Relaxed surfaces of TlInSe2 (R-3m)

Miller indices refer to the conventional cell with roughly a = 4.0 Å, c = 22.8 Å. A slab's termination, or an adsorbate's site, needn't be the most stable one. Unless it was free, the lattice is the bulk crystal's, which may come from another functional.

A (0001) slab (4 In, 8 Se and 4 Tl atoms), relaxed in r2SCAN+rVV10:
16
Lattice="4.0185 0 0 0 6.9602 0 0 0 29.6628" pbc="T T F"
Tl 0 0.026 7.545
Se 0 2.341 9.492
Se 2.009 5.81 9.47
In 2.009 1.19 10.966
In 0 4.625 11.063
Se 0 6.957 12.524
Se 2.009 3.49 12.556
Tl 2.009 5.829 14.758
Tl 0 2.291 14.904
Se 2.009 1.163 17.139
Se 0 4.63 17.107
In 2.009 3.495 18.6
In 0 6.93 18.697
Se 0 2.31 20.193
Se 2.009 5.78 20.171
Tl 2.009 1.134 22.118

A (0001) slab (2 In, 4 Se and 2 Tl atoms), relaxed in r2SCAN+rVV10 with the first 3 atoms held:
8
Lattice="4.0185 0 0 -2.0092 3.4801 0 0 0 27.3713" pbc="T T F"
In 2.009 1.16 11.016
Se 0 0 12.54
Tl 0 2.32 14.831
Tl 0 0 7.36
Se 0 2.32 9.288
Se 2.009 1.16 16.738
In 0 0 18.514
Se 0 2.32 19.831

A (10-14) slab (5 In, 10 Se and 5 Tl atoms), relaxed in r2SCAN+rVV10:
20
Lattice="4.0185 0 0 0 8.9314 0 0 0 26.693" pbc="T T F"
Se 0 6.039 7.141
Tl 2.009 3.338 7.277
Se 0 0.781 7.513
In 2.009 7.759 7.674
In 0 0.935 10.284
Tl 0 5.368 10.283
Se 2.009 7.928 10.322
Se 2.009 2.814 10.44
Se 0 0.802 13.085
In 2.009 2.658 13.346
Tl 2.009 7.123 13.346
Se 0 4.513 13.608
Se 2.009 2.501 16.253
In 0 4.38 16.409
Se 2.009 6.318 16.371
Tl 0 8.879 16.41
In 2.009 6.488 19.019
Se 0 4.535 19.18
Tl 2.009 1.977 19.416
Se 0 8.208 19.552

A (10-17) slab (14 In, 28 Se and 14 Tl atoms), relaxed in r2SCAN+rVV10:
56
Lattice="8.037 0 0 -2.0092 11.1435 0 0 0 31.083" pbc="T T F"
Tl 6.026 10.687 7.333
Se -0.022 8.532 8.126
Se 4.043 8.508 8.116
Se 0.001 4.901 8.641
Se 4.02 4.889 8.694
In 2.01 6.681 8.775
In 6.033 6.721 8.786
Tl 2.026 2.499 9.481
Tl 6.013 2.48 9.518
Se -0.006 0.094 10.361
Se 4.025 0.095 10.361
In 0.011 9.386 10.726
In 4.009 9.379 10.724
Se 2.009 7.52 11.294
Se 6.028 7.517 11.326
Tl -0.003 5.05 11.9
Tl 4.023 5.06 11.94
Se 2.002 2.65 12.736
Se 6.035 2.653 12.742
In 4.019 0.775 13.041
In 0.001 0.785 13.127
Se -0.006 10.05 13.405
Se 4.026 10.049 13.415
Tl 6.027 7.641 14.446
Tl 2.012 7.611 14.457
Se -0.001 5.171 15.257
Se 4.019 5.183 15.3
In 2.019 3.306 15.534
In 6.018 3.302 15.549
Se 0.001 1.437 15.826
Se 4.018 1.425 15.783
Tl 0.001 10.111 16.637
Tl 4.016 10.14 16.626
Se 2.001 7.702 17.668
Se 6.034 7.702 17.678
In -0.001 5.823 17.956
In 4.018 5.834 18.042
Se 2.002 3.955 18.341
Se 6.035 3.958 18.347
Tl 4.014 1.548 19.143
Tl 0.003 1.558 19.183
Se 0 10.235 19.757
Se 4.018 10.232 19.789
In 2.019 8.373 20.359
In 6.017 8.365 20.357
Se 0.006 6.515 20.722
Se 4.012 6.513 20.722
Tl 2.024 4.128 21.565
Tl 6.011 4.109 21.602
In -0.005 11.031 22.297
In 4.018 11.07 22.308
Se -0.001 1.707 22.442
Se 4.017 1.719 22.389
Se 1.985 9.244 22.967
Se 6.049 9.22 22.957
Tl 0.002 7.064 23.75

A (10-11) slab (10 In, 20 Se and 10 Tl atoms), relaxed in r2SCAN+rVV10:
40
Lattice="7.9763 0 0 2.0245 7.7778 0 0 0 31.6029" pbc="T T F"
Tl 2.36 7.73 7.166
Se 3.025 1.256 7.861
Se 3.967 5.248 7.895
In 4.739 2.931 9.098
In 5.793 6.791 9.099
Se 6.103 0.501 9.699
Se 7.033 4.379 9.719
Tl 1.005 1.872 10.453
Tl 2 5.652 10.461
Se 3.842 3.134 11.585
Se 4.868 7.058 11.577
In 5.085 0.748 12.343
In 6.079 4.651 12.325
Se 7.185 2.285 13.241
Se 8.197 6.167 13.247
Tl 2.002 3.628 14.149
Tl 3.014 7.521 14.132
Se 3.922 1.056 14.858
Se 4.93 4.943 14.851
In 6.013 2.587 15.801
In 7.025 6.476 15.801
Se 8.103 4.118 16.745
Se 7.095 0.232 16.752
Tl 2.047 1.546 17.454
Tl 3.059 5.431 17.471
Se 4.841 2.89 18.362
Se 5.853 6.785 18.356
In 5.946 0.524 19.278
In 6.94 4.427 19.26
Se 8.183 2.041 20.017
Se 9.182 5.894 20.026
Tl 4.073 7.3 21.142
Tl 3.044 3.302 21.15
Se 4.992 0.796 21.884
Se 5.922 4.673 21.904
In 7.287 2.243 22.504
In 8.257 6.161 22.504
Se 1.024 3.918 23.742
Se 2.107 7.705 23.708
Tl 3.714 5.222 24.437
